Relaxed structures from a DFT study of the aqueous equilibrium [Cu(C3H2O4)(H2O)2]⁻ + C3H2O4²⁻ ⇌ [Cu(C3H2O4)2(H2O)]³⁻ + H2O; ligand, in any protonation state: malonate

They can include metastable forms and fragments. Learned potentials proposed many of the starting structures.

A dissolved species (6 C, 1 Cu, 4 H and 8 O atoms, charge -3, singlet), relaxed in B3LYP-D4 in a continuum of water:
19
pbc="F F F"
Cu -0.547 0.856 -0.064
O -0.359 1.914 1.659
C 0.625 1.75 2.454
O 0.836 2.48 3.452
C 1.592 0.594 2.169
C 2.341 0.762 0.836
O 3.579 0.984 0.877
O 1.664 0.668 -0.233
H 2.309 0.505 2.991
H 0.994 -0.33 2.105
O -1.489 0.934 -1.86
C -1.695 -0.106 -2.571
O -2.383 -0.101 -3.618
C -1.058 -1.424 -2.112
C -1.598 -1.898 -0.752
O -1.274 -1.224 0.273
O -2.332 -2.919 -0.73
H 0.024 -1.25 -2.004
H -1.228 -2.196 -2.871

A dissolved species (6 C, 1 Cu, 6 H and 9 O atoms, charge -3, singlet), relaxed in B3LYP-D4 in a continuum of water:
22
pbc="F F F"
Cu -0.109 -0.785 -0.096
O 1.532 -0.698 -1.242
C 2.41 0.225 -1.306
O 3.447 0.14 -2.005
C 2.199 1.501 -0.48
C 3.215 1.562 0.673
O 3.012 0.794 1.665
O 4.194 2.342 0.569
H 2.346 2.367 -1.138
H 1.181 1.517 -0.07
O -1.655 0.68 0.135
C -2.865 0.376 -0.107
O -3.848 1.083 0.225
C -3.131 -0.939 -0.856
C -2.723 -2.176 -0.044
O -1.486 -2.332 0.213
O -3.62 -2.972 0.327
H -2.521 -0.928 -1.774
H -4.191 -1.005 -1.126
O 0.798 -0.623 2.021
H 1.617 -0.066 1.878
H 0.2 -0.063 2.539

A dissolved species (6 C, 1 Cu, 6 H and 9 O atoms, charge -3, singlet), relaxed in B3LYP-D4 in a continuum of water:
22
pbc="F F F"
Cu -1.29 0.796 1.065
O -2.112 -0.904 1.365
C -1.704 -2.05 0.954
O -2.35 -3.1 1.145
C -0.379 -2.136 0.194
C -0.624 -2.56 -1.266
O -1.236 -1.732 -2.007
O -0.222 -3.69 -1.638
H 0.256 -2.882 0.692
H 0.135 -1.165 0.202
O -0.506 2.536 1.208
C 0.73 2.844 1.028
O 1.125 4.028 0.997
C 1.731 1.715 0.837
C 1.88 1.251 -0.627
O 1.134 1.774 -1.506
O 2.745 0.367 -0.847
H 2.724 2.035 1.187
H 1.434 0.836 1.432
O -1.488 0.879 -1.361
H -0.581 1.243 -1.468
H -1.401 -0.084 -1.586

A dissolved species with 12 outer waters (6 C, 1 Cu, 30 H and 21 O atoms, charge -3, singlet), relaxed in B3LYP-D4 in a continuum of water:
58
pbc="F F F"
Cu -0.745 0.396 1.74
O -1.313 -1.377 2.213
C -0.938 -2.481 1.674
O -1.495 -3.569 1.927
C 0.237 -2.458 0.699
C -0.197 -2.812 -0.728
O -1.079 -2.094 -1.276
O 0.361 -3.795 -1.295
H 0.99 -3.178 1.043
H 0.693 -1.458 0.671
O -0.17 2.232 1.667
C 0.803 2.713 0.987
O 0.843 3.914 0.631
C 1.95 1.793 0.615
C 1.908 1.263 -0.826
O 0.865 1.425 -1.517
O 2.948 0.665 -1.219
H 2.902 2.326 0.748
H 1.963 0.914 1.278
O -1.502 0.442 -0.478
H -0.722 0.892 -0.873
H -1.41 -0.507 -0.747
O -3.883 -0.725 2.904
H -4.226 -1.3 3.604
H -2.983 -1.077 2.703
O -3.795 1.926 0.013
H -3.432 2.552 0.678
H -3.021 1.364 -0.216
O -3.647 1.881 3.966
H -3.303 2.482 3.274
H -3.704 0.995 3.545
O 3.118 -3.359 -1.545
H 3.031 -2.632 -2.21
H 2.189 -3.619 -1.369
O -0.436 -5.823 0.66
H -0.035 -5.357 -0.098
H -0.841 -5.083 1.17
O -2.538 3.536 1.943
H -1.662 3.085 1.859
H -2.315 4.461 1.704
O 3.862 -1.453 0.395
H 3.61 -2.186 -0.211
H 3.585 -0.649 -0.096
O 0.292 -3.738 -4.049
H 0.273 -3.772 -3.061
H 0.363 -2.792 -4.246
O 0.089 -0.558 -3.348
H -0.38 -1.152 -2.725
H 0.381 0.189 -2.776
O 2.822 -1.186 -3.228
H 2.922 -0.475 -2.546
H 1.861 -1.138 -3.426
O -1.139 5.783 1.025
H -0.818 6.397 1.702
H -0.413 5.119 0.918
O 2.642 4.689 -1.299
H 2.012 4.397 -0.598
H 2.627 3.971 -1.948

A dissolved species with 12 outer waters (6 C, 1 Cu, 30 H and 21 O atoms, charge -3, singlet), relaxed in B3LYP-D4 in a continuum of water:
58
pbc="F F F"
Cu -0.088 -1.229 0.649
O 1.614 -0.581 -0.739
C 1.643 0.661 -0.997
O 1.423 1.153 -2.132
C 1.943 1.612 0.174
C 3.211 1.215 0.923
O 3.125 0.37 1.859
O 4.3 1.744 0.553
H 2.036 2.637 -0.199
H 1.087 1.555 0.861
O -1.4 0.56 0.317
C -2.35 0.432 -0.508
O -3.477 0.988 -0.386
C -2.112 -0.465 -1.723
C -2.118 -1.952 -1.372
O -1.288 -2.37 -0.501
O -2.92 -2.711 -1.971
H -1.112 -0.237 -2.121
H -2.863 -0.268 -2.493
O 0.924 -1.031 2.38
H 1.729 -0.47 2.2
H 0.396 -0.544 3.062
O 4.583 3.813 -1.152
H 4.438 3.057 -0.523
H 4.565 4.606 -0.595
O 2.317 3.663 -2.815
H 1.959 2.781 -2.554
H 3.114 3.767 -2.249
O -2.811 -5.457 -1.603
H -2.878 -4.486 -1.763
H -2.168 -5.498 -0.866
O -0.902 -4.907 0.428
H -1.255 -4.925 1.33
H -1.064 -3.983 0.111
O -1.554 2.157 2.47
H -1.469 1.599 1.652
H -2.516 2.348 2.485
O 6.794 1.296 1.512
H 7.089 2.142 1.879
H 5.875 1.47 1.177
O -4.991 -1.805 -3.471
H -4.225 -2.141 -2.938
H -5.683 -2.473 -3.363
O 5.346 -0.34 3.332
H 4.527 -0.112 2.829
H 6.03 0.165 2.845
O -0.566 0.344 4.207
H -1.29 -0.212 4.533
H -1.003 1.027 3.629
O -5.593 0.597 -2.12
H -4.816 0.715 -1.524
H -5.412 -0.241 -2.599
O -4.296 2.29 1.86
H -3.995 1.839 1.028
H -4.632 3.151 1.57
O 1.117 -2.55 -2.533
H 0.358 -2.98 -2.11
H 1.305 -1.782 -1.933

A dissolved species with 12 outer waters (6 C, 1 Cu, 32 H and 22 O atoms, charge -3, singlet), relaxed in B3LYP-D4 in a continuum of water:
61
pbc="F F F"
Cu -1.874 0.963 0.88
O -1.374 -0.896 1.485
C -0.371 -1.609 1.188
O 0.126 -2.453 1.984
C 0.256 -1.444 -0.195
C -0.747 -1.797 -1.295
O -1.093 -0.894 -2.112
O -1.181 -2.982 -1.327
H 1.123 -2.107 -0.29
H 0.586 -0.407 -0.314
O -1.067 2.661 1.886
C 0.157 2.994 1.99
O 0.536 4.18 2.163
C 1.209 1.897 1.898
C 1.871 1.789 0.522
O 1.346 2.394 -0.457
O 2.904 1.068 0.441
H 1.997 2.071 2.644
H 0.759 0.917 2.112
O -1.181 1.603 -1.149
H -0.289 1.961 -0.936
H -1.031 0.719 -1.573
O -3.956 1.616 0.724
H -4.06 1.721 -0.252
H -3.898 2.536 1.073
O -0.93 -2.57 4.495
H -0.368 -3.207 4.959
H -0.554 -2.524 3.578
O -3.32 4.098 1.815
H -3.262 4.801 1.151
H -2.404 3.713 1.866
O 3.738 -0.638 2.442
H 3.398 -1.522 2.183
H 3.408 -0.022 1.746
O 1.869 1.878 -3.071
H 2.415 2.596 -3.425
H 1.723 2.112 -2.117
O -3.732 -3.379 -2.315
H -2.806 -3.293 -1.986
H -3.912 -2.483 -2.663
O 3.381 -0.191 -1.959
H 2.907 0.443 -2.54
H 3.249 0.21 -1.065
O -3.794 1.932 -2.021
H -3.836 1.046 -2.45
H -2.838 2.032 -1.823
O 0.039 -5.108 -0.132
H -0.387 -4.314 -0.541
H -0.014 -5.791 -0.816
O -3.584 -0.63 -3.143
H -2.65 -0.772 -2.833
H -3.523 -0.576 -4.109
O 3.175 4.798 1.912
H 3.603 4.019 1.527
H 2.222 4.538 2.007
O 2.72 -3.17 1.722
H 1.749 -2.976 1.793
H 2.894 -3.83 2.409
O 2.568 -2.767 -2.433
H 3.26 -3.116 -3.013
H 2.85 -1.838 -2.242

A dissolved species (3 C, 1 Cu, 4 H and 5 O atoms, charge -1, singlet), relaxed in B3LYP-D4 in a continuum of water:
13
pbc="F F F"
Cu 1.313 0.339 -0.575
O -1.53 -2.251 1.046
C -0.955 -1.289 0.484
O 0.058 -1.408 -0.277
C -1.515 0.126 0.713
C -0.564 1.067 1.46
O -0.931 1.558 2.547
O 0.571 1.336 0.925
H -1.701 0.571 -0.278
H -2.462 0.064 1.259
O 2.574 -0.08 -2.045
H 2.915 0.672 -2.555
H 2.227 -0.705 -2.704

A dissolved species (3 C, 1 Cu, 4 H and 5 O atoms, charge -1, singlet), relaxed in B3LYP-D4 in a continuum of water:
13
pbc="F F F"
Cu -1.113 2.628 -0.234
O 0.214 1.286 -0.196
C -0.034 0.05 -0.029
O -1.183 -0.433 0.115
C 1.187 -0.862 -0.012
C 0.964 -2.349 0.211
O -0.281 -2.762 0.356
O 1.901 -3.133 0.252
H 1.724 -0.745 -0.968
H 1.884 -0.506 0.762
O -2.401 3.946 -0.282
H -1.978 4.817 -0.264
H -0.883 -1.938 0.289

A dissolved species (3 C, 1 Cu, 6 H and 6 O atoms, charge -1, singlet), relaxed in B3LYP-D4 in a continuum of water:
16
pbc="F F F"
Cu -0.93 -0.403 0.009
O 0.802 -1.457 -0.133
C 1.886 -0.901 -0.517
O 3.017 -1.419 -0.371
C 1.784 0.468 -1.201
C 1.269 1.58 -0.271
O 0.075 1.485 0.158
O 2.045 2.526 0.011
H 2.763 0.75 -1.605
H 1.064 0.371 -2.03
O -2.864 -0.345 -0.734
O -1.563 -0.81 2.22
H -1.803 0.03 2.643
H -3.388 0.381 -0.357
H -0.783 -1.11 2.713
H -3.373 -1.147 -0.535

A dissolved species (3 C, 1 Cu, 8 H and 7 O atoms, charge -1, singlet), relaxed in B3LYP-D4 in a continuum of water:
19
pbc="F F F"
Cu 0.149 1.208 0.8
O -1.652 1.072 0.047
C -2.133 0.448 -0.963
O -3.357 0.405 -1.211
C -1.16 -0.288 -1.891
C -0.77 -1.65 -1.288
O 0.384 -1.758 -0.754
O -1.615 -2.572 -1.33
H -0.267 0.329 -2.047
H -1.658 -0.465 -2.853
O 0.212 -1.004 1.941
O 1.399 2.262 2.051
O 1.86 0.448 -0.499
H 2.625 0.234 0.056
H 1 2.535 2.892
H 0.307 -1.431 1.061
H 1.405 -0.423 -0.671
H 1.079 -1.11 2.36
H 2.193 1.761 2.3

A dissolved species (3 C, 1 Cu, 4 H and 5 O atoms, charge -1, singlet), relaxed in B3LYP-D4 in a continuum of water:
13
pbc="F F F"
Cu 0.221 -2.774 -0.686
O 0.668 -0.941 -0.629
C 0.002 -0.064 0.008
O -1.037 -0.299 0.67
C 0.559 1.353 -0.065
C -0.243 2.468 0.586
O 0.106 3.636 0.502
O -1.328 2.125 1.256
H 0.727 1.622 -1.119
H 1.558 1.352 0.402
O -0.199 -4.568 -0.742
H 0.395 -5.024 -1.356
H -1.427 1.111 1.172

A dissolved species with 12 outer waters (3 C, 1 Cu, 28 H and 17 O atoms, charge -1, singlet), relaxed in B3LYP-D4 in a continuum of water:
49
pbc="F F F"
Cu 0.447 0.444 -0.721
O -3.067 -1.301 0.271
C -2.308 -0.337 -0.016
O -1.525 -0.333 -1.017
C -2.324 0.893 0.883
C -1.089 1.043 1.778
O -1.258 1.511 2.934
O 0.046 0.728 1.31
H -2.335 1.789 0.239
H -3.225 0.903 1.504
O 2.024 -0.413 -1.683
H 2.775 0.226 -1.796
H 1.782 -0.769 -2.575
O 2.328 1.843 2.268
H 1.526 1.361 1.942
H 1.96 2.355 3.022
O -0.788 -2.661 -2.145
H -1.564 -3.234 -1.969
H -1.068 -1.797 -1.742
O 0.491 2.635 -1.32
H 0.656 2.711 -2.271
H 1.328 2.939 -0.892
O 1.183 -1.735 -3.93
H 0.394 -2.088 -3.466
H 1.837 -2.465 -3.844
O 0.686 2.894 4.282
H -0.024 2.391 3.809
H 0.427 3.824 4.206
O -4.583 -1.371 2.548
H -5.012 -2.238 2.513
H -4.035 -1.331 1.725
O -3.229 -3.624 -1.169
H -3.176 -2.787 -0.639
H -3.177 -4.337 -0.515
O 2.871 -3.869 -3.183
H 3.813 -3.653 -3.125
H 2.511 -3.686 -2.28
O 4.015 1.415 -1.748
H 3.655 2.103 -1.136
H 4.112 1.863 -2.602
O 1.623 -3.103 -0.827
H 0.72 -3.055 -1.224
H 1.93 -2.176 -0.898
O -3.691 1.964 4.099
H -3.532 2.716 4.687
H -2.822 1.808 3.654
O 2.83 3.178 -0.001
H 2.687 2.759 0.895
H 3.175 4.068 0.164

A dissolved species with 12 outer waters (3 C, 1 Cu, 30 H and 18 O atoms, charge -1, singlet), relaxed in B3LYP-D4 in a continuum of water:
52
pbc="F F F"
Cu -1.92 0.97 -1.874
O 1.445 -3.334 0.229
C 0.78 -2.404 -0.295
O 0.984 -1.173 -0.07
C -0.318 -2.776 -1.299
C -1.403 -1.715 -1.326
O -1.307 -0.809 -2.235
O -2.298 -1.729 -0.46
H -0.743 -3.75 -1.027
H 0.167 -2.865 -2.283
O -2.528 2.809 -1.77
O -0.461 1.174 0.109
H -2.946 2.955 -0.874
H 0.217 1.813 -0.207
H -1.724 3.4 -1.787
H -0.019 0.302 0
O 3.334 -2.884 2.182
H 3.104 -3.487 2.905
H 2.654 -3.053 1.482
O 3.052 2.258 1.551
H 2.737 2.807 2.285
H 2.812 1.332 1.806
O 1.046 -5.972 -0.385
H 1.185 -5.017 -0.169
H 1.825 -6.42 -0.024
O 2.24 -0.297 2.14
H 1.809 -0.619 1.305
H 2.76 -1.081 2.418
O 2.374 0.323 -2.008
H 1.96 -0.228 -1.311
H 1.848 0.1 -2.811
O -2.34 -1.03 2.239
H -1.562 -0.475 2.483
H -2.18 -1.325 1.317
O 0.702 -0.526 -4.054
H -0.046 -0.682 -3.426
H 0.382 0.159 -4.66
O -0.286 0.756 2.83
H 0.597 0.329 2.822
H -0.375 1.081 1.903
O -4.337 0.746 1.7
H -3.613 0.108 1.938
H -4.856 0.856 2.511
O -3.627 3.147 0.647
H -2.978 3.55 1.244
H -3.847 2.27 1.059
O -0.284 4.293 -1.846
H -0.334 5.112 -1.33
H 0.45 3.773 -1.438
O 1.698 2.697 -0.825
H 2.189 2.631 0.03
H 1.979 1.901 -1.342

A dissolved species with 12 outer waters (3 C, 1 Cu, 32 H and 19 O atoms, charge -1, singlet), relaxed in B3LYP-D4 in a continuum of water:
55
pbc="F F F"
Cu -1.217 1.357 0.097
O 2.028 -2.449 2.61
C 0.936 -1.848 2.403
O 0.623 -0.75 2.946
C -0.071 -2.526 1.468
C -1.028 -1.552 0.806
O -0.508 -0.698 0.007
O -2.255 -1.608 1.06
H -0.629 -3.264 2.065
H 0.483 -3.071 0.69
O -0.57 2.729 -1.266
O -0.613 1.575 2.187
H 0.417 2.687 -1.241
H 0.171 2.183 2.16
H -0.86 2.398 -2.15
H -0.244 0.698 2.452
O -3.315 0.774 0.426
H -3.067 -0.162 0.662
H -3.505 1.22 1.283
O 2.108 -0.258 -0.583
H 2.162 -0.655 -1.484
H 1.186 -0.466 -0.281
O -1.691 1.532 -3.43
H -2.601 1.342 -3.069
H -1.817 1.881 -4.325
O 1.928 -1.37 -3.114
H 0.947 -1.245 -3.093
H 2.243 -0.783 -3.817
O 3.992 -0.83 1.349
H 3.376 -0.624 0.605
H 3.486 -1.49 1.866
O -4.018 0.782 -2.275
H -3.854 0.87 -1.31
H -3.914 -0.183 -2.445
O 1.678 3.028 1.965
H 1.876 2.889 1.012
H 2.188 2.319 2.43
O -3.383 -1.904 -2.692
H -2.422 -1.692 -2.771
H -3.632 -2.276 -3.552
O 3.034 -4.285 0.849
H 3.779 -3.802 0.462
H 2.63 -3.642 1.483
O -3.229 1.979 2.924
H -3.442 2.923 2.973
H -2.252 1.942 2.785
O -0.767 -0.99 -2.724
H -1.004 -0.095 -3.06
H -0.702 -0.877 -1.747
O 2.073 2.428 -0.75
H 2.157 1.435 -0.732
H 2.819 2.756 -1.274
O 2.841 0.902 3.264
H 2.041 0.325 3.289
H 3.407 0.441 2.606

A dissolved species (3 C, 2 H and 4 O atoms, charge -2, singlet), relaxed in B3LYP-D4 in a continuum of water:
9
pbc="F F F"
O 0.892 -2.021 0.129
C 0.946 -0.802 0.461
O 2.004 -0.199 0.803
C -0.35 0.009 0.432
C -0.571 0.781 -0.885
O -1.523 1.613 -0.894
O 0.18 0.536 -1.868
H -1.219 -0.655 0.564
H -0.36 0.738 1.257

A dissolved species (3 C, 2 H and 4 O atoms, charge -2, singlet), relaxed in B3LYP-D4 in a continuum of water:
9
pbc="F F F"
O 0.916 -1.978 0.712
C 0.964 -0.743 0.451
O 2.02 -0.106 0.174
C -0.348 0.06 0.47
C -0.63 0.687 -0.905
O -0.834 -0.112 -1.865
O -0.641 1.945 -1.003
H -1.185 -0.602 0.736
H -0.262 0.85 1.23

A dissolved species with 12 outer waters (3 C, 26 H and 16 O atoms, charge -2, singlet), relaxed in B3LYP-D4 in a continuum of water:
45
pbc="F F F"
O -0.528 -1.162 1.066
C 0.168 -0.325 1.707
O 1.286 -0.59 2.236
C -0.395 1.087 1.902
C -1.189 1.569 0.696
O -2.451 1.589 0.767
O -0.537 1.917 -0.332
H -1.041 1.052 2.792
H 0.43 1.782 2.103
O 3.132 1.436 1.944
H 2.511 0.705 2.175
H 2.854 1.664 1.021
O 2.376 3.558 3.497
H 3.196 3.943 3.839
H 2.672 2.794 2.937
O -2.05 -1.278 -1.251
H -1.979 -0.439 -1.765
H -1.559 -1.112 -0.414
O -3.822 0.408 2.796
H -4.707 0.798 2.743
H -3.31 0.851 2.071
O 1.381 -1.571 -3.606
H 0.704 -2.184 -3.226
H 1.903 -2.118 -4.211
O -4.104 2.162 -1.302
H -3.508 1.97 -0.529
H -4.834 1.532 -1.216
O 0.406 -3.617 0.232
H 0.052 -2.769 0.6
H 0.125 -3.595 -0.708
O 2.803 -2.261 0.647
H 2.093 -2.894 0.397
H 2.329 -1.668 1.279
O -1.823 1.15 -2.614
H -1.289 1.506 -1.861
H -2.719 1.491 -2.406
O -0.507 -3.136 -2.39
H -1.148 -2.46 -2.025
H -1.039 -3.757 -2.91
O 2.979 -0.581 -1.556
H 2.916 -1.209 -0.796
H 2.407 -0.96 -2.263
O 2.189 1.872 -0.602
H 1.208 1.86 -0.476
H 2.418 0.99 -0.986

A dissolved species (6 C, 1 Cu, 6 H and 9 O atoms, charge -3, singlet), relaxed in B3LYP-D4 in a continuum of water:
22
pbc="F F F"
Cu 0.485 -0.938 1.541
O -1.187 -0.499 2.357
C -2.105 0.263 1.882
O -3.199 0.433 2.457
C -1.857 0.987 0.557
C -2.81 0.46 -0.532
O -2.674 -0.754 -0.873
O -3.663 1.247 -1.012
H -0.821 0.836 0.222
H -2.031 2.06 0.712
O 2.319 -1.246 1.097
C 3.031 -0.593 0.248
O 4.178 -0.96 -0.083
C 2.44 0.661 -0.377
C 1.623 0.397 -1.659
O 1.204 1.411 -2.273
O 1.418 -0.802 -2.011
H 1.771 1.166 0.339
H 3.246 1.364 -0.634
O -0.396 -2.137 -0.4
H -1.234 -1.628 -0.555
H 0.261 -1.726 -1.005

A dissolved species (6 C, 1 Cu, 4 H and 8 O atoms, charge -3, singlet), relaxed in B3LYP-D4 in a continuum of water:
19
pbc="F F F"
Cu 0.739 0.43 0.64
O -0.89 1.478 -0.494
C -2.004 1.617 0.097
O -2.895 2.437 -0.246
C -2.278 0.72 1.316
C -1.392 1.073 2.518
O -0.132 0.912 2.398
O -1.937 1.497 3.564
H -3.332 0.794 1.605
H -2.05 -0.319 1.03
O 0.469 -1.73 0.131
C 1.08 -2.166 -0.892
O 1.3 -3.382 -1.124
C 1.584 -1.131 -1.912
C 2.734 -0.275 -1.367
O 2.49 0.487 -0.372
O 3.857 -0.352 -1.917
H 1.909 -1.638 -2.828
H 0.748 -0.454 -2.147

A dissolved species (6 C, 1 Cu, 6 H and 9 O atoms, charge -3, singlet), relaxed in B3LYP-D4 in a continuum of water:
22
pbc="F F F"
Cu 0.991 0.43 0.831
O -0.049 0.581 2.452
C -0.836 -0.212 3.082
O -1.439 0.128 4.121
C -1.062 -1.617 2.519
C -2.308 -1.634 1.607
O -2.124 -1.622 0.353
O -3.435 -1.646 2.163
H -0.179 -1.944 1.96
H -1.244 -2.3 3.359
O 2.435 1.08 -0.334
C 2.315 1.591 -1.501
O 3.295 1.848 -2.234
C 0.912 1.902 -2.03
C 0.57 1.001 -3.229
O 0.434 -0.24 -2.996
O 0.451 1.529 -4.363
H 0.163 1.743 -1.241
H 0.887 2.955 -2.343
O 0.393 -1.268 -0.506
H 0.383 -0.881 -1.421
H -0.554 -1.425 -0.248

A dissolved species (6 C, 1 Cu, 6 H and 9 O atoms, charge -3, singlet), relaxed in B3LYP-D4 in a continuum of water:
22
pbc="F F F"
Cu -0.041 -1.124 1.471
O 2.482 1.525 -0.088
C 2.6 0.766 -1.098
O 3.309 1.021 -2.103
C 1.826 -0.564 -1.063
C 2.411 -1.492 0.004
O 1.7 -1.786 1.031
O 3.568 -1.93 -0.158
H 1.91 -1.064 -2.037
H 0.767 -0.356 -0.855
O -1.88 -0.901 1.951
C -2.834 -0.486 1.195
O -3.972 -0.228 1.638
C -2.546 -0.296 -0.286
C -1.975 1.093 -0.64
O -1.746 1.911 0.298
O -1.769 1.318 -1.859
H -1.819 -1.048 -0.634
H -3.471 -0.432 -0.866
O 0.522 1.224 1.745
H -0.29 1.53 1.284
H 1.246 1.32 1.071

A dissolved species (6 C, 1 Cu, 8 H and 10 O atoms, charge -3, singlet), relaxed in B3LYP-D4 in a continuum of water:
25
pbc="F F F"
Cu 0.162 0.003 -0.022
O 0.442 2.758 -2.839
C -0.7 2.418 -3.279
O -1.271 2.958 -4.258
C -1.409 1.258 -2.562
C -0.687 -0.066 -2.833
O -0.099 -0.655 -1.863
O -0.697 -0.517 -4.001
H -1.427 1.46 -1.481
H -2.439 1.173 -2.934
O -0.349 0.556 1.799
C -0.677 -0.173 2.796
O -0.877 0.288 3.943
C -0.825 -1.684 2.586
C 0.279 -2.441 3.344
O 1.458 -2.363 2.877
O -0.033 -3.079 4.379
H -1.807 -1.992 2.969
H -0.758 -1.922 1.515
O 1.518 1.905 -0.553
O 2.085 -1.296 0.518
H 1.114 2.192 -1.422
H 2.78 -0.647 0.701
H 1.839 -1.668 1.412
H 2.378 1.53 -0.791

A dissolved species (6 C, 1 Cu, 6 H and 9 O atoms, charge -3, singlet), relaxed in B3LYP-D4 in a continuum of water:
22
pbc="F F F"
Cu -0.374 -1.13 0.692
O -1.754 -0.51 1.956
C -2.508 0.518 1.855
O -3.266 0.899 2.775
C -2.483 1.328 0.555
C -1.883 2.724 0.799
O -0.654 2.773 1.112
O -2.63 3.727 0.685
H -1.88 0.81 -0.204
H -3.513 1.43 0.189
O 0.239 -2.536 -0.49
C 1.342 -2.765 -1.104
O 1.515 -3.776 -1.816
C 2.467 -1.739 -0.973
C 2.29 -0.599 -1.999
O 2.409 -0.892 -3.215
O 2.039 0.562 -1.558
H 3.422 -2.238 -1.188
H 2.487 -1.334 0.045
O 0.97 0.638 0.906
H 1.4 0.683 0.012
H 0.365 1.426 0.967

A dissolved species with 12 outer waters (6 C, 1 Cu, 30 H and 21 O atoms, charge -3, singlet), relaxed in B3LYP-D4 in a continuum of water:
58
pbc="F F F"
Cu 0.766 -0.66 2.513
O -0.866 -0.023 3.296
C -1.611 0.917 2.854
O -2.771 1.117 3.288
C -1.081 1.828 1.761
C -1.622 1.484 0.368
O -2.08 0.322 0.171
O -1.548 2.389 -0.506
H 0.017 1.765 1.703
H -1.346 2.869 1.991
O 2.537 -1.196 2.028
C 3.239 -0.757 1.059
O 4.29 -1.338 0.685
C 2.809 0.499 0.322
C 2.097 0.215 -1.008
O 2.046 1.166 -1.834
O 1.584 -0.925 -1.187
H 2.11 1.087 0.938
H 3.687 1.127 0.119
O -0.297 -1.746 0.646
H -0.998 -1.069 0.508
H 0.408 -1.493 0.006
O 0.524 1.495 -4.073
H 1.053 1.291 -3.264
H -0.399 1.637 -3.751
O -0.871 -3.898 -1.112
H -0.642 -3.34 -1.888
H -0.757 -3.266 -0.371
O 5.523 -0.565 -1.635
H 6.372 -1.032 -1.639
H 5.093 -0.837 -0.788
O 0.988 3.55 -0.81
H 1.452 2.759 -1.16
H 0.074 3.226 -0.655
O -2.049 1.9 -3.141
H -2.399 0.987 -3.087
H -1.885 2.115 -2.187
O 0.724 -0.366 -6.051
H 1.006 0.142 -6.825
H 0.647 0.306 -5.325
O -0.235 -1.902 -3.021
H -1.078 -1.446 -2.804
H 0.437 -1.469 -2.444
O 4.945 -3.679 1.939
H 4.677 -2.827 1.512
H 4.269 -3.83 2.617
O -2.634 -0.678 -2.269
H -2.477 -0.308 -1.358
H -3.42 -1.239 -2.198
O -4.143 -0.25 5.211
H -3.632 0.264 4.536
H -4.167 0.321 5.993
O -4.47 2.814 1.947
H -3.835 2.221 2.415
H -4.027 3.036 1.115
O -1.858 -1.924 5.094
H -2.715 -1.494 5.297
H -1.46 -1.291 4.457

A dissolved species with 12 outer waters (6 C, 1 Cu, 28 H and 20 O atoms, charge -3, singlet), relaxed in B3LYP-D4 in a continuum of water:
55
pbc="F F F"
Cu -0.95 -0.397 1.41
O -2.309 0.789 -0.012
C -3.182 1.498 0.565
O -3.67 2.565 0.096
C -3.648 1.047 1.955
C -2.578 1.392 2.994
O -1.5 0.722 2.981
O -2.798 2.336 3.799
H -4.594 1.532 2.215
H -3.772 -0.045 1.942
O -0.632 -2.321 0.809
C 0.025 -2.584 -0.249
O 0.473 -3.731 -0.512
C 0.28 -1.457 -1.245
C 1.203 -0.361 -0.7
O 0.905 0.177 0.403
O 2.205 -0.029 -1.394
H 0.685 -1.861 -2.176
H -0.685 -0.97 -1.46
O 3.178 -1.577 -3.359
H 2.779 -0.978 -2.671
H 2.604 -1.482 -4.134
O -4.015 4.397 2.23
H -3.645 3.789 2.903
H -3.983 3.852 1.414
O -0.664 3.165 5.285
H -1.42 2.831 4.737
H 0.12 2.764 4.881
O 4.333 -4.415 0.076
H 4.909 -5.169 -0.12
H 3.824 -4.255 -0.763
O 1.95 -5.098 1.407
H 2.844 -4.905 1.045
H 1.345 -4.696 0.743
O 2.978 2.583 -1.602
H 2.359 2.959 -2.246
H 2.709 1.633 -1.526
O 2.726 -4.006 -2.08
H 1.877 -3.876 -1.594
H 2.882 -3.158 -2.559
O -0.712 2.038 -1.87
H -1.237 1.524 -1.208
H -1.342 2.743 -2.133
O -2.857 3.818 -2.155
H -3.19 3.329 -1.355
H -3.455 3.561 -2.873
O 0.227 0.715 -4.067
H -0.144 1.173 -3.27
H -0.359 0.976 -4.792
O 1.83 2.698 1.018
H 2.276 2.888 0.167
H 1.498 1.781 0.87
O 0.784 -3.187 3.12
H 1.311 -3.88 2.665
H 0.223 -2.842 2.394

A dissolved species with 12 outer waters (6 C, 1 Cu, 32 H and 22 O atoms, charge -3, singlet), relaxed in B3LYP-D4 in a continuum of water:
61
pbc="F F F"
Cu 0.994 -0.163 0.118
O -0.715 3.206 -1.062
C -1.321 2.724 -2.076
O -1.274 3.222 -3.229
C -2.148 1.465 -1.87
C -1.329 0.171 -1.821
O -0.068 0.22 -1.912
O -1.983 -0.899 -1.675
H -2.696 1.529 -0.919
H -2.891 1.362 -2.673
O -0.567 -0.314 1.323
C -1.156 -1.334 1.813
O -2.253 -1.254 2.42
C -0.497 -2.692 1.626
C 0.902 -2.771 2.242
O 1.8 -3.39 1.595
O 1.087 -2.249 3.373
H -1.112 -3.469 2.103
H -0.444 -2.909 0.55
O 1.522 2.1 0.238
O 2.821 -0.754 -0.554
H 0.789 2.484 -0.287
H 3.292 0.037 -0.915
H 3.389 -1.135 0.165
H 2.308 2.135 -0.342
O 1.092 5.238 -1.248
H 0.63 6.089 -1.238
H 0.375 4.554 -1.178
O 4.117 -2 1.469
H 4.83 -2.579 1.16
H 3.341 -2.599 1.618
O -0.45 -2.848 5.541
H 0.088 -2.617 4.742
H -0.039 -3.652 5.893
O 3.651 1.614 -1.549
H 4.518 1.928 -1.843
H 3.052 1.618 -2.35
O -4.533 -0.698 -0.611
H -3.644 -0.78 -1.03
H -4.369 -0.129 0.174
O -0.749 -3.307 -2.181
H -1.136 -2.425 -1.966
H 0.156 -3.292 -1.796
O 1.807 1.531 -3.466
H 1.586 2.478 -3.628
H 1.062 1.167 -2.932
O 1.841 -3.361 -1.133
H 1.757 -3.458 -0.151
H 2.209 -2.461 -1.223
O 1.148 4.21 -3.88
H 0.207 3.946 -3.716
H 1.367 4.679 -3.047
O -2.95 -3.159 4.292
H -2.771 -2.523 3.561
H -2.113 -3.134 4.806
O -3.918 0.798 1.703
H -3.347 0.064 2.038
H -3.254 1.496 1.511
O -1.552 2.284 1.43
H -1.283 2.638 0.551
H -1.185 1.371 1.443
